Relaxed crystal structures

EuErTe2 (R-3m), relaxed in r2SCAN+rVV10:
{"group": "R-3m", "cell": {"a": 4.388, "c": 21.954}, "sites": [["Eu", "3a", 0, 0, 0], ["Er", "3b", 0, 0, 0.5], ["Te", "6c", 0, 0, 0.2444]]}

Eu7Er8NbTe16 (R-3m), relaxed in r2SCAN+rVV10:
{"group": "R-3m", "cell": {"a": 8.723, "c": 43.56}, "sites": [["Eu", "3a", 0, 0, 0], ["Eu", "9d", 0.5, 0, 0.5], ["Eu", "9e", 0.5, 0, 0], ["Er", "6c", 0, 0, 0.247], ["Er", "18h", 0.1666, 0.8334, 0.0836], ["Nb", "3b", 0, 0, 0.5], ["Te", "6c", 0, 0, 0.1225], ["Te", "6c", 0, 0, 0.3777], ["Te", "18h", 0.1579, 0.8421, 0.4579], ["Te", "18h", 0.1644, 0.8356, 0.7119]]}

Eu7Er8VTe16 (R-3m), relaxed in r2SCAN+rVV10:
{"group": "R-3m", "cell": {"a": 8.713, "c": 43.714}, "sites": [["Eu", "3a", 0, 0, 0], ["Eu", "9d", 0.5, 0, 0.5], ["Eu", "9e", 0.5, 0, 0], ["Er", "6c", 0, 0, 0.2471], ["Er", "18h", 0.1657, 0.8343, 0.0833], ["V", "3b", 0, 0, 0.5], ["Te", "6c", 0, 0, 0.1225], ["Te", "6c", 0, 0, 0.3777], ["Te", "18h", 0.1568, 0.8432, 0.458], ["Te", "18h", 0.1641, 0.8359, 0.7118]]}

Eu7GdEr8Te16 (R-3m), relaxed in r2SCAN+rVV10:
{"group": "R-3m", "cell": {"a": 8.766, "c": 43.638}, "sites": [["Eu", "3a", 0, 0, 0], ["Eu", "9d", 0.5, 0, 0.5], ["Eu", "9e", 0.5, 0, 0], ["Gd", "3b", 0, 0, 0.5], ["Er", "6c", 0, 0, 0.2484], ["Er", "18h", 0.1654, 0.8346, 0.5828], ["Te", "6c", 0, 0, 0.1223], ["Te", "6c", 0, 0, 0.3778], ["Te", "18h", 0.1646, 0.8354, 0.4566], ["Te", "18h", 0.1661, 0.8339, 0.7116]]}

BaEu7Er8Te16 (R-3m), relaxed in r2SCAN+rVV10:
{"group": "R-3m", "cell": {"a": 8.809, "c": 44.252}, "sites": [["Ba", "3a", 0, 0, 0], ["Eu", "3b", 0, 0, 0.5], ["Eu", "9d", 0.5, 0, 0.5], ["Eu", "9e", 0.5, 0, 0], ["Er", "6c", 0, 0, 0.2474], ["Er", "18h", 0.1661, 0.8339, 0.5829], ["Te", "6c", 0, 0, 0.1223], ["Te", "6c", 0, 0, 0.378], ["Te", "18h", 0.1617, 0.8383, 0.713], ["Te", "18h", 0.1653, 0.8347, 0.4562]]}

Eu7Er8YTe16 (R-3m), relaxed in r2SCAN+rVV10:
{"group": "R-3m", "cell": {"a": 8.765, "c": 43.557}, "sites": [["Eu", "3a", 0, 0, 0], ["Eu", "9d", 0.5, 0, 0.5], ["Eu", "9e", 0.5, 0, 0], ["Er", "6c", 0, 0, 0.248], ["Er", "18h", 0.1656, 0.8344, 0.5827], ["Y", "3b", 0, 0, 0.5], ["Te", "6c", 0, 0, 0.1224], ["Te", "6c", 0, 0, 0.3778], ["Te", "18h", 0.1637, 0.8363, 0.4569], ["Te", "18h", 0.1659, 0.8341, 0.7117]]}

SrEu7Er8Te16 (R-3m), relaxed in r2SCAN+rVV10:
{"group": "R-3m", "cell": {"a": 8.786, "c": 44.008}, "sites": [["Sr", "3a", 0, 0, 0], ["Eu", "3b", 0, 0, 0.5], ["Eu", "9d", 0.5, 0, 0.5], ["Eu", "9e", 0.5, 0, 0], ["Er", "6c", 0, 0, 0.249], ["Er", "18h", 0.1658, 0.8342, 0.583], ["Te", "6c", 0, 0, 0.1222], ["Te", "6c", 0, 0, 0.3778], ["Te", "18h", 0.1655, 0.8345, 0.7117], ["Te", "18h", 0.1664, 0.8336, 0.4558]]}

Eu7Er8TaTe16 (R-3m), relaxed in r2SCAN+rVV10:
{"group": "R-3m", "cell": {"a": 8.714, "c": 43.484}, "sites": [["Eu", "3a", 0, 0, 0], ["Eu", "9d", 0.5, 0, 0.5], ["Eu", "9e", 0.5, 0, 0], ["Er", "6c", 0, 0, 0.2462], ["Er", "18h", 0.1665, 0.8335, 0.583], ["Ta", "3b", 0, 0, 0.5], ["Te", "6c", 0, 0, 0.1226], ["Te", "6c", 0, 0, 0.3777], ["Te", "18h", 0.1562, 0.8438, 0.4584], ["Te", "18h", 0.164, 0.836, 0.7121]]}

Eu7Er8TiTe16 (R-3m), relaxed in r2SCAN+rVV10:
{"group": "R-3m", "cell": {"a": 8.737, "c": 43.537}, "sites": [["Eu", "3a", 0, 0, 0], ["Eu", "9d", 0.5, 0, 0.5], ["Eu", "9e", 0.5, 0, 0], ["Er", "6c", 0, 0, 0.2472], ["Er", "18h", 0.1661, 0.8339, 0.5831], ["Ti", "3b", 0, 0, 0.5], ["Te", "6c", 0, 0, 0.1224], ["Te", "6c", 0, 0, 0.3776], ["Te", "18h", 0.1595, 0.8405, 0.4576], ["Te", "18h", 0.1649, 0.8351, 0.7118]]}
